Relaxed surfaces of BaB2C2 (I4/mcm)

Miller indices refer to the conventional cell with roughly a = 5.4 Å, c = 9.0 Å. A slab's termination, or an adsorbate's site, needn't be the most stable one. Unless it was free, the lattice is the bulk crystal's, which may come from another functional.

A (001) slab (12 B, 6 Ba and 12 C atoms), relaxed in r2SCAN:
30
Lattice="5.4242 0 0 0 5.4242 0 0 0 29.3644" pbc="T T F"
Ba 0 0 8.23
B 1.971 0.78 10.15
C 3.568 0.852 10.163
C 0.852 1.856 10.163
B 4.644 1.971 10.15
B 0.78 3.453 10.15
C 4.572 3.568 10.163
C 1.856 4.572 10.163
B 3.453 4.644 10.15
Ba 0 0 12.439
Ba 2.712 2.712 12.403
B 3.471 0.762 14.682
C 1.858 0.855 14.682
C 4.57 1.858 14.682
B 0.762 1.953 14.682
B 4.662 3.471 14.682
C 0.855 3.566 14.682
C 3.566 4.57 14.682
B 1.953 4.662 14.682
Ba 0 0 16.926
Ba 2.712 2.712 16.962
B 1.971 0.78 19.214
C 3.568 0.852 19.201
C 0.852 1.856 19.201
B 4.644 1.971 19.214
B 0.78 3.453 19.214
C 4.572 3.568 19.201
C 1.856 4.572 19.201
B 3.453 4.644 19.214
Ba 0 0 21.134

A (001) slab (12 B, 6 Ba and 12 C atoms), relaxed in r2SCAN with the first 10 atoms held:
30
Lattice="5.4242 0 0 0 5.4242 0 0 0 27.1037" pbc="T T F"
B 1.951 0.761 12.421
C 3.566 0.854 12.421
C 0.854 1.858 12.421
B 4.663 1.951 12.421
B 0.761 3.473 12.421
C 4.57 3.566 12.421
C 1.858 4.57 12.421
B 3.473 4.663 12.421
Ba 0 0 14.682
Ba 2.712 2.712 14.682
B 3.472 0.76 7.922
B 0.76 1.952 7.922
B 4.664 3.472 7.922
B 1.952 4.664 7.922
C 1.874 0.838 7.98
C 4.586 1.874 7.98
C 0.838 3.55 7.98
C 3.55 4.586 7.98
Ba 0 0 10.127
Ba 2.712 2.712 10.127
B 3.47 0.758 16.983
C 1.85 0.863 16.991
C 4.562 1.85 16.991
B 0.758 1.954 16.983
B 4.666 3.47 16.983
C 0.863 3.575 16.991
C 3.575 4.562 16.991
B 1.954 4.666 16.983
Ba 0 0 19.026
Ba 2.712 2.712 19.026

A (101) slab (12 B, 6 Ba and 12 C atoms), relaxed in r2SCAN:
30
Lattice="5.4242 0 0 -2.7121 5.2725 0 0 0 28.4493" pbc="T T F"
C 3.482 2.369 8.204
Ba -0.027 4.702 8.183
B 2.094 2.263 8.3
B -0.756 1.754 8.944
C 0.81 1.89 8.891
B 0.745 0.913 10.213
C 4.577 0.808 10.252
Ba 2.736 3.297 10.871
C 1.865 0.355 11.115
B 3.471 0.309 11.201
C 0.85 4.842 12.646
B -0.757 4.885 12.558
Ba -0.01 1.944 13.027
C -1.858 4.367 13.522
B 1.946 4.279 13.585
C 1.858 3.388 14.927
B 3.478 3.476 14.864
Ba 2.722 0.539 15.422
C -0.85 2.913 15.803
B 0.757 2.87 15.892
B -0.758 2.174 17.248
C 0.847 2.127 17.334
Ba 2.688 4.458 17.578
B 1.967 1.569 18.237
C 3.56 1.674 18.197
B 3.468 0.728 19.506
C 1.902 0.593 19.559
B 0.618 0.22 20.149
C 4.654 0.113 20.246
Ba 0.027 3.053 20.266

A (103) slab (16 B, 8 Ba and 16 C atoms), relaxed in r2SCAN:
40
Lattice="5.4242 0 0 -2.7121 9.3082 0 0 0 25.5998" pbc="T T F"
B 2.125 3.664 8.182
C 3.489 3.991 8.258
Ba 2.735 8.563 8.281
B -0.776 3.031 8.571
C 0.811 3.153 8.585
C 4.559 1.618 9.334
B 0.748 1.739 9.309
Ba 0.015 5.797 9.446
B 3.446 0.669 9.767
C 1.847 0.756 9.794
C 0.855 8.504 10.467
B -0.765 8.616 10.479
Ba 2.732 3.39 10.975
C -1.863 7.632 10.951
B 1.946 7.555 11.011
C 1.85 6.154 11.817
B 3.474 6.232 11.757
Ba -0.024 1.078 12.199
C -0.85 5.298 12.334
B 0.755 5.22 12.389
B -0.755 3.914 13.211
C 0.85 3.836 13.266
Ba 0.024 8.056 13.4
B 1.95 2.902 13.843
C 3.574 2.98 13.783
C 1.863 1.501 14.649
B 3.478 1.579 14.589
Ba 2.692 5.744 14.625
B 0.765 0.518 15.121
C 4.569 0.63 15.132
C -1.847 8.378 15.806
B 1.978 8.465 15.833
Ba -0.015 3.336 16.154
B -0.748 7.395 16.291
C 0.865 7.516 16.266
C -0.811 5.981 17.014
B 0.776 6.103 17.029
Ba 2.689 0.571 17.318
C 1.935 5.143 17.341
B 3.3 5.47 17.418

A (102) slab (24 B, 12 Ba and 24 C atoms), relaxed in r2SCAN:
60
Lattice="5.4242 0 0 0 14.123 0 0 0 26.9811" pbc="T T F"
B 0.556 1.152 8.275
C 4.619 1.494 8.291
B 3.467 0.618 8.79
C 1.878 0.745 8.77
Ba 2.674 3.55 8.83
Ba 2.683 11.003 9.154
B 1.944 13.613 9.743
C 3.554 13.494 9.8
C 1.94 6.369 9.916
B 3.329 6.204 9.966
B 0.758 5.525 10.41
C 4.612 5.659 10.398
B 4.675 12.633 10.379
C 0.847 12.727 10.389
Ba 0.015 8.475 10.864
Ba 5.386 1.415 11.054
C 0.856 4.214 11.341
B 4.674 4.318 11.326
C 4.563 11.296 11.317
B 0.76 11.42 11.314
C 3.56 3.516 12.039
C 1.86 10.536 11.952
B 3.473 10.462 12.02
B 1.964 3.435 12.081
Ba 2.734 13.481 12.69
Ba 2.689 6.352 12.763
B 1.951 9.304 13.007
C 3.571 9.223 13.06
C 1.861 2.27 13.237
B 3.471 2.339 13.164
C 0.851 8.498 13.744
B 4.665 8.429 13.817
C 4.565 1.546 13.921
B 0.761 1.464 13.974
Ba 0.024 4.416 14.218
Ba 5.402 11.41 14.291
B 0.748 7.334 14.9
C 4.577 7.252 14.942
C 0.852 0.232 15.029
B 4.663 0.306 14.961
C 1.856 6.554 15.64
B 3.462 6.451 15.655
B 1.952 13.471 15.667
C 3.573 13.595 15.664
Ba 2.75 9.354 15.927
Ba 2.697 2.294 16.118
C 3.524 5.109 16.583
B 1.954 5.244 16.571
C 1.865 12.164 16.593
B 3.461 12.258 16.602
B 4.807 4.565 17.016
C 0.772 4.4 17.065
B 0.768 11.279 17.238
C 4.582 11.398 17.181
Ba 0.029 13.888 17.827
Ba 0.038 7.218 18.151
C 0.834 10.023 18.211
B 4.67 10.151 18.191
C 3.517 9.275 18.69
B 2.156 9.616 18.706
